Relaxed structures from a DFT study of Zn on Ga's site in GaN (P63mc)

They can include metastable forms and reference structures, such as a clean host or a free molecule. Learned potentials proposed many of the starting structures, and made any amorphous part.

A periodic cell (Ga149N150Zn, charge -1), relaxed in DD-r2SCAN (18.4% exact exchange):
300
Lattice="15.8551 0 0 -7.9275 13.7309 0 0 0 15.4707" pbc="T T T"
Ga 9.512 1.832 -0.001
Zn 1.585 4.577 0.004
Ga 7.928 4.577 0
Ga 11.097 4.577 0
Ga 9.512 7.323 0
Ga -4.757 10.069 0
Ga -1.587 10.07 0
Ga 4.756 10.07 0
Ga 7.927 10.069 0
Ga -3.171 12.815 0
Ga -0.001 12.815 -0.002
Ga 3.171 12.815 -0.001
Ga 6.341 12.815 0
N -0.003 1.828 1.945
N 3.173 1.828 1.945
N 6.342 1.83 1.944
N 9.512 1.831 1.945
N 12.682 1.83 1.944
N -1.59 4.576 1.945
N 4.759 4.576 1.945
N 7.929 4.577 1.947
N 11.096 4.578 1.947
N -3.173 7.324 1.945
N -0.002 7.327 1.945
N 3.172 7.327 1.945
N 6.342 7.324 1.945
N 9.512 7.324 1.946
N -4.758 10.069 1.946
N -1.588 10.071 1.946
N 1.585 10.07 1.944
N 4.757 10.071 1.946
N 7.927 10.069 1.946
N -6.343 12.815 1.945
N -3.171 12.814 1.946
N -0.001 12.816 1.945
N 3.17 12.816 1.945
N 6.341 12.814 1.946
N 1.585 4.577 2.024
Ga 1.585 0.922 2.572
Ga 4.752 0.918 2.574
Ga 7.925 0.916 2.576
Ga 11.099 0.916 2.576
Ga 14.272 0.918 2.574
Ga 0.011 3.668 2.573
Ga 3.159 3.668 2.573
Ga 6.337 3.663 2.574
Ga 9.512 3.662 2.578
Ga 12.687 3.663 2.574
Ga -1.581 6.405 2.572
Ga 1.585 6.394 2.573
Ga 4.75 6.405 2.572
Ga 7.925 6.408 2.577
Ga 11.099 6.408 2.577
Ga 0 9.15 2.574
Ga 3.17 9.15 2.574
Ga -3.171 9.153 2.577
Ga 6.34 9.153 2.577
Ga 9.512 9.154 2.578
Ga -4.758 11.901 2.577
Ga -1.587 11.9 2.578
Ga 1.585 11.899 2.576
Ga 4.756 11.9 2.578
Ga 7.927 11.901 2.577
N 1.585 0.915 4.522
N 4.758 0.913 4.523
N 7.928 0.915 4.523
N 11.097 0.915 4.523
N 14.267 0.913 4.523
N -0.01 3.657 4.533
N 3.179 3.657 4.533
N 6.344 3.661 4.523
N 9.512 3.661 4.524
N 12.68 3.661 4.523
N -1.587 6.408 4.522
N 1.585 6.418 4.533
N 4.757 6.408 4.522
N 7.928 6.408 4.523
N 11.097 6.408 4.523
N -3.172 9.154 4.523
N -0.002 9.157 4.523
N 3.171 9.157 4.523
N 6.342 9.154 4.523
N 9.512 9.154 4.524
N -4.757 11.899 4.523
N -1.586 11.9 4.524
N 1.585 11.901 4.523
N 4.755 11.9 4.524
N 7.927 11.899 4.523
Ga 1.585 4.577 5.139
Ga -0.002 1.832 5.155
Ga 3.171 1.832 5.154
Ga 6.341 1.831 5.154
Ga 9.512 1.831 5.155
Ga 12.684 1.831 5.154
Ga -1.586 4.576 5.155
Ga 4.756 4.576 5.154
Ga 7.926 4.577 5.155
Ga 11.098 4.577 5.155
Ga -3.17 7.322 5.154
Ga 0 7.324 5.155
Ga 3.169 7.324 5.155
Ga 6.34 7.322 5.154
Ga 9.512 7.323 5.156
Ga -4.757 10.07 5.156
Ga -1.586 10.069 5.155
Ga 1.585 10.069 5.154
Ga 4.755 10.069 5.155
Ga 7.926 10.07 5.156
Ga -6.343 12.818 5.154
Ga -3.172 12.816 5.155
Ga 0 12.816 5.155
Ga 3.17 12.816 5.155
Ga 6.341 12.816 5.155
N -0.001 1.828 7.101
N 3.171 1.828 7.101
N 6.342 1.83 7.1
N 9.512 1.831 7.101
N 12.683 1.83 7.1
N -1.589 4.578 7.101
N 1.585 4.577 7.093
N 4.758 4.578 7.101
N 7.928 4.577 7.101
N 11.097 4.577 7.101
N -3.173 7.324 7.1
N -0.003 7.325 7.101
N 3.172 7.325 7.101
N 6.343 7.324 7.1
N 9.512 7.323 7.101
N -4.757 10.069 7.101
N -1.587 10.07 7.101
N 1.585 10.07 7.1
N 4.756 10.07 7.101
N 7.927 10.069 7.101
N -6.343 12.814 7.1
N -3.172 12.815 7.101
N 0 12.816 7.101
N 3.17 12.816 7.101
N 6.341 12.815 7.101
Ga 1.585 0.915 7.733
Ga 4.755 0.916 7.734
Ga 7.926 0.916 7.735
Ga 11.098 0.916 7.735
Ga 14.269 0.916 7.734
Ga 0.001 3.663 7.729
Ga 3.168 3.663 7.729
Ga 6.341 3.662 7.734
Ga 9.512 3.662 7.735
Ga 12.684 3.662 7.734
Ga -1.586 6.408 7.733
Ga 1.585 6.405 7.729
Ga 4.756 6.408 7.733
Ga 7.926 6.408 7.735
Ga 11.098 6.408 7.735
Ga -3.171 9.154 7.735
Ga -0.001 9.154 7.734
Ga 3.17 9.154 7.734
Ga 6.341 9.154 7.735
Ga 9.512 9.154 7.735
Ga -4.757 11.901 7.735
Ga -1.586 11.9 7.735
Ga 1.585 11.9 7.735
Ga 4.756 11.9 7.735
Ga 7.927 11.901 7.735
N 1.585 0.914 9.675
N 4.757 0.915 9.677
N 7.927 0.915 9.68
N 11.098 0.915 9.68
N 14.267 0.915 9.677
N -0.001 3.662 9.672
N 3.17 3.662 9.672
N 6.343 3.661 9.677
N 9.512 3.662 9.679
N 12.682 3.661 9.677
N -1.588 6.409 9.675
N 1.585 6.408 9.672
N 4.757 6.409 9.675
N 7.927 6.408 9.679
N 11.098 6.408 9.679
N -3.172 9.154 9.679
N -0.001 9.156 9.677
N 3.17 9.156 9.677
N 6.342 9.154 9.679
N 9.512 9.154 9.68
N -4.757 11.9 9.679
N -1.586 11.9 9.679
N 1.585 11.9 9.68
N 4.756 11.9 9.679
N 7.927 11.9 9.679
Ga 0 1.832 10.312
Ga 3.169 1.832 10.312
Ga 6.34 1.832 10.315
Ga 9.512 1.831 10.315
Ga 12.685 1.832 10.315
Ga -1.584 4.577 10.312
Ga 1.585 4.577 10.319
Ga 4.754 4.577 10.312
Ga 7.926 4.577 10.315
Ga 11.099 4.577 10.315
Ga -3.17 7.322 10.315
Ga 0 7.322 10.312
Ga 3.169 7.322 10.312
Ga 6.34 7.322 10.315
Ga 9.512 7.323 10.315
Ga -4.757 10.07 10.315
Ga -1.585 10.069 10.315
Ga 1.585 10.068 10.315
Ga 4.755 10.069 10.315
Ga 7.926 10.07 10.315
Ga -6.343 12.818 10.315
Ga -3.172 12.817 10.315
Ga -0.001 12.815 10.315
Ga 3.171 12.815 10.315
Ga 6.341 12.817 10.315
N -0.001 1.826 12.247
N 3.17 1.826 12.247
N -1.59 4.58 12.247
N 4.76 4.58 12.247
N -0.005 7.325 12.247
N 3.175 7.325 12.247
N 6.341 1.831 12.258
N 9.512 1.831 12.259
N 12.684 1.831 12.258
N 1.585 4.577 12.253
N 7.928 4.577 12.257
N 11.097 4.577 12.257
N -3.173 7.324 12.258
N 6.343 7.324 12.258
N 9.512 7.323 12.258
N -4.757 10.069 12.258
N -1.587 10.07 12.257
N 1.585 10.069 12.258
N 4.756 10.07 12.257
N 7.927 10.069 12.258
N -6.343 12.814 12.258
N -3.171 12.815 12.257
N -0.001 12.816 12.259
N 3.17 12.816 12.259
N 6.341 12.815 12.257
Ga 1.585 0.92 12.893
Ga 4.751 0.918 12.896
Ga 7.925 0.917 12.894
Ga 11.1 0.916 12.894
Ga 14.274 0.918 12.896
Ga -0.001 3.662 12.907
Ga 3.171 3.662 12.907
Ga 6.337 3.665 12.896
Ga 9.512 3.663 12.894
Ga 12.688 3.665 12.896
Ga -1.582 6.405 12.893
Ga 1.585 6.408 12.907
Ga 4.751 6.405 12.893
Ga 7.926 6.407 12.893
Ga 11.099 6.407 12.893
Ga -0.001 9.149 12.896
Ga 3.171 9.149 12.896
Ga -3.171 9.153 12.893
Ga 6.34 9.153 12.893
Ga 9.512 9.154 12.893
Ga -4.758 11.901 12.893
Ga -1.587 11.9 12.894
Ga 1.585 11.898 12.894
Ga 4.757 11.9 12.894
Ga 7.927 11.901 12.893
N 1.585 0.912 14.835
N 4.762 0.902 14.837
N 7.928 0.915 14.838
N 11.097 0.915 14.838
N 14.262 0.902 14.837
N -0.064 3.625 14.811
N 3.234 3.625 14.811
N 6.357 3.663 14.837
N 9.512 3.662 14.837
N 12.668 3.663 14.837
N -1.589 6.409 14.835
N 4.759 6.409 14.835
N 7.928 6.41 14.838
N 11.096 6.41 14.838
N 1.585 6.481 14.811
N -3.174 9.155 14.838
N -0.009 9.167 14.837
N 3.179 9.167 14.837
N 6.344 9.155 14.838
N 9.512 9.154 14.837
N -4.758 11.898 14.838
N -1.587 11.9 14.837
N 1.585 11.902 14.838
N 4.756 11.9 14.837
N 7.928 11.898 14.838
Ga -0.003 1.845 15.463
Ga 3.173 1.845 15.463
Ga 6.337 1.833 15.466
Ga 12.687 1.833 15.466
Ga -1.575 4.568 15.463
Ga 4.744 4.568 15.463
Ga -3.167 7.32 15.469
Ga 0.013 7.318 15.463
Ga 3.157 7.318 15.463
Ga 6.336 7.32 15.469
Ga 1.585 10.065 15.466
Ga -6.343 12.822 15.469

A periodic cell (Ga149N150Zn, charge -1), relaxed in r2SCAN:
300
Lattice="15.919 0 0 -7.9595 13.7863 0 0 0 15.5531" pbc="T T T"
Ga 9.55 1.839 -0.001
Zn 1.59 4.596 0.007
Ga 7.959 4.596 0.001
Ga 11.141 4.596 0.001
Ga -3.18 7.35 -0.001
Ga 6.361 7.35 -0.001
Ga 9.55 7.353 0
Ga -4.777 10.11 0
Ga -1.594 10.111 0.001
Ga 4.775 10.111 0.001
Ga 7.958 10.11 0
Ga -6.369 12.874 -0.001
Ga -3.185 12.867 0.001
Ga -0.002 12.867 -0.001
Ga 3.183 12.867 -0.001
Ga 6.366 12.867 0.001
N -0.003 1.836 1.954
N 3.184 1.836 1.954
N 6.367 1.838 1.953
N 9.55 1.838 1.954
N 12.733 1.838 1.953
N -1.596 4.595 1.954
N 1.591 4.596 2.03
N 4.777 4.595 1.954
N 7.96 4.596 1.956
N 11.14 4.596 1.956
N -3.186 7.353 1.954
N -0.002 7.356 1.954
N 3.183 7.356 1.954
N 6.367 7.353 1.954
N 9.55 7.353 1.955
N -4.778 10.11 1.955
N -1.595 10.111 1.956
N 1.591 10.111 1.953
N 4.776 10.111 1.956
N 7.958 10.11 1.955
N -6.369 12.867 1.954
N -3.185 12.866 1.956
N -0.001 12.867 1.954
N 3.182 12.867 1.954
N 6.366 12.866 1.956
Ga 1.591 0.926 2.586
Ga 4.77 0.922 2.588
Ga 7.957 0.92 2.59
Ga 11.143 0.92 2.59
Ga 14.33 0.922 2.588
Ga 0.011 3.684 2.588
Ga 3.17 3.684 2.588
Ga 6.362 3.678 2.588
Ga 9.55 3.677 2.592
Ga 12.738 3.678 2.588
Ga -1.587 6.43 2.586
Ga 1.591 6.419 2.588
Ga 4.769 6.43 2.586
Ga 7.957 6.434 2.591
Ga 11.143 6.434 2.591
Ga -3.184 9.19 2.591
Ga -0.001 9.186 2.588
Ga 3.182 9.186 2.588
Ga 6.365 9.19 2.591
Ga 9.55 9.191 2.592
Ga -4.778 11.95 2.591
Ga -1.594 11.948 2.592
Ga 1.591 11.947 2.59
Ga 4.775 11.948 2.592
Ga 7.959 11.95 2.591
N 1.591 0.919 4.545
N 4.776 0.917 4.545
N 7.959 0.919 4.545
N 11.141 0.919 4.545
N 14.324 0.917 4.545
N 6.369 3.676 4.545
N 9.55 3.676 4.547
N 12.731 3.676 4.545
N -1.594 6.434 4.545
N 4.775 6.434 4.545
N 7.959 6.434 4.546
N 11.141 6.434 4.546
N -3.186 9.191 4.546
N -0.002 9.194 4.545
N 3.183 9.194 4.545
N 6.367 9.191 4.546
N 9.55 9.191 4.547
N -4.777 11.948 4.546
N -1.593 11.949 4.547
N 1.591 11.949 4.545
N 4.774 11.948 4.547
N 7.958 11.948 4.546
N -0.01 3.672 4.556
N 3.191 3.672 4.556
N 1.591 6.444 4.556
Ga -0.002 1.839 5.183
Ga 3.183 1.839 5.183
Ga 6.365 1.839 5.182
Ga 9.55 1.838 5.184
Ga 12.735 1.839 5.182
Ga -1.593 4.594 5.183
Ga 1.591 4.596 5.169
Ga 4.774 4.594 5.183
Ga 7.958 4.595 5.183
Ga 11.142 4.595 5.183
Ga -3.183 7.352 5.182
Ga 0 7.353 5.183
Ga 3.181 7.353 5.183
Ga 6.364 7.352 5.182
Ga 9.55 7.352 5.184
Ga -4.777 10.11 5.184
Ga -1.593 10.11 5.183
Ga 1.591 10.109 5.182
Ga 4.774 10.11 5.183
Ga 7.958 10.11 5.184
Ga -6.369 12.869 5.182
Ga -3.185 12.868 5.183
Ga -0.001 12.867 5.184
Ga 3.182 12.867 5.184
Ga 6.366 12.868 5.183
N -0.002 1.836 7.138
N 3.183 1.836 7.138
N 6.367 1.838 7.137
N 9.55 1.838 7.138
N 12.733 1.838 7.137
N -1.596 4.596 7.138
N 1.591 4.596 7.131
N 4.777 4.596 7.138
N 7.959 4.596 7.137
N 11.141 4.596 7.137
N -3.187 7.354 7.136
N -0.003 7.355 7.138
N 3.184 7.355 7.138
N 6.368 7.354 7.136
N 9.55 7.353 7.138
N -4.777 10.11 7.138
N -1.594 10.111 7.137
N 1.591 10.111 7.137
N 4.775 10.111 7.137
N 7.958 10.11 7.138
N -6.369 12.866 7.136
N -3.185 12.867 7.137
N -0.001 12.867 7.138
N 3.182 12.867 7.138
N 6.366 12.867 7.137
Ga 1.59 0.919 7.775
Ga 4.774 0.92 7.776
Ga 7.958 0.92 7.777
Ga 11.143 0.92 7.777
Ga 14.326 0.92 7.776
Ga 0.001 3.678 7.772
Ga 3.18 3.678 7.772
Ga 6.366 3.677 7.776
Ga 9.55 3.677 7.777
Ga 12.734 3.677 7.776
Ga -1.593 6.434 7.775
Ga 1.591 6.432 7.772
Ga 4.774 6.434 7.775
Ga 7.958 6.434 7.777
Ga 11.142 6.434 7.777
Ga -3.185 9.191 7.777
Ga -0.001 9.191 7.776
Ga 3.182 9.191 7.776
Ga 6.366 9.191 7.777
Ga 9.55 9.191 7.777
Ga -4.777 11.949 7.777
Ga -1.594 11.948 7.777
Ga 1.59 11.948 7.777
Ga 4.775 11.948 7.777
Ga 7.958 11.949 7.777
N 1.591 0.917 9.726
N 4.776 0.918 9.728
N 7.958 0.919 9.73
N 11.142 0.919 9.73
N 14.324 0.918 9.728
N -0.001 3.677 9.724
N 3.182 3.677 9.724
N 6.368 3.676 9.728
N 9.55 3.676 9.73
N 12.732 3.676 9.728
N -1.595 6.435 9.726
N 1.591 6.434 9.724
N 4.776 6.435 9.726
N 7.958 6.434 9.73
N 11.142 6.434 9.73
N -3.185 9.191 9.73
N -0.001 9.193 9.728
N 3.182 9.193 9.728
N 6.366 9.191 9.73
N 9.55 9.191 9.73
N -4.777 11.948 9.73
N -1.593 11.948 9.73
N 1.591 11.948 9.73
N 4.774 11.948 9.73
N 7.958 11.948 9.73
Ga 0 1.84 10.368
Ga 3.181 1.84 10.368
Ga 6.365 1.839 10.371
Ga 9.55 1.839 10.371
Ga 12.735 1.839 10.371
Ga -1.592 4.596 10.368
Ga 1.59 4.596 10.375
Ga 4.773 4.596 10.368
Ga 7.957 4.595 10.371
Ga 11.143 4.595 10.371
Ga -3.183 7.352 10.371
Ga -0.001 7.351 10.368
Ga 3.182 7.351 10.368
Ga 6.364 7.352 10.371
Ga 9.55 7.352 10.37
Ga -4.777 10.11 10.37
Ga -1.592 10.109 10.371
Ga 1.591 10.108 10.371
Ga 4.773 10.109 10.37
Ga 7.958 10.11 10.37
Ga -6.369 12.869 10.371
Ga -3.185 12.869 10.371
Ga -0.002 12.867 10.371
Ga 3.183 12.867 10.371
Ga 6.366 12.869 10.37
N -0.001 1.834 12.312
N 3.182 1.834 12.312
N 6.366 1.839 12.323
N 9.55 1.838 12.323
N 12.734 1.839 12.323
N -1.597 4.598 12.312
N 1.591 4.596 12.318
N 4.778 4.598 12.312
N 7.959 4.596 12.322
N 11.141 4.596 12.322
N -3.186 7.354 12.322
N -0.005 7.355 12.312
N 3.186 7.355 12.312
N 6.368 7.354 12.322
N 9.55 7.353 12.323
N -4.777 10.11 12.323
N -1.594 10.111 12.322
N 1.591 10.11 12.323
N 4.775 10.111 12.322
N 7.958 10.11 12.323
N -6.369 12.866 12.322
N -3.185 12.867 12.322
N -0.001 12.867 12.323
N 3.182 12.867 12.323
N 6.366 12.867 12.322
Ga 1.59 0.924 12.963
Ga 4.769 0.922 12.965
Ga 7.956 0.92 12.963
Ga 11.144 0.92 12.963
Ga 14.331 0.922 12.965
Ga -0.001 3.676 12.978
Ga 3.182 3.676 12.978
Ga 6.362 3.679 12.965
Ga 9.55 3.678 12.963
Ga 12.738 3.679 12.965
Ga -1.589 6.431 12.963
Ga 1.591 6.434 12.978
Ga 4.77 6.431 12.963
Ga 7.957 6.433 12.963
Ga 11.143 6.433 12.963
Ga -3.184 9.19 12.963
Ga -0.002 9.186 12.965
Ga 3.183 9.186 12.965
Ga 6.365 9.19 12.963
Ga 9.55 9.191 12.962
Ga -4.777 11.95 12.963
Ga -1.594 11.948 12.963
Ga 1.591 11.946 12.963
Ga 4.775 11.948 12.963
Ga 7.958 11.95 12.963
N 1.591 0.917 14.914
N 4.781 0.906 14.915
N 7.959 0.919 14.915
N 11.141 0.919 14.915
N 14.32 0.906 14.915
N -0.061 3.642 14.89
N 3.242 3.642 14.89
N 6.381 3.678 14.915
N 9.55 3.677 14.915
N 12.719 3.678 14.915
N -1.595 6.435 14.914
N 4.776 6.435 14.914
N 7.96 6.435 14.916
N 11.14 6.435 14.916
N 1.591 6.503 14.89
N -3.187 9.191 14.916
N -0.01 9.203 14.915
N 3.191 9.203 14.915
N 6.368 9.191 14.916
N 9.55 9.191 14.915
N -4.778 11.946 14.916
N -1.594 11.948 14.915
N 1.591 11.95 14.915
N 4.775 11.948 14.915
N 7.959 11.946 14.916
Ga 6.362 1.841 15.549
Ga 12.738 1.841 15.549
Ga -0.003 1.854 15.546
Ga 3.184 1.854 15.546
Ga -1.581 4.586 15.546
Ga 4.762 4.586 15.546
Ga 0.013 7.347 15.546
Ga 3.168 7.347 15.546
Ga 1.591 10.106 15.549
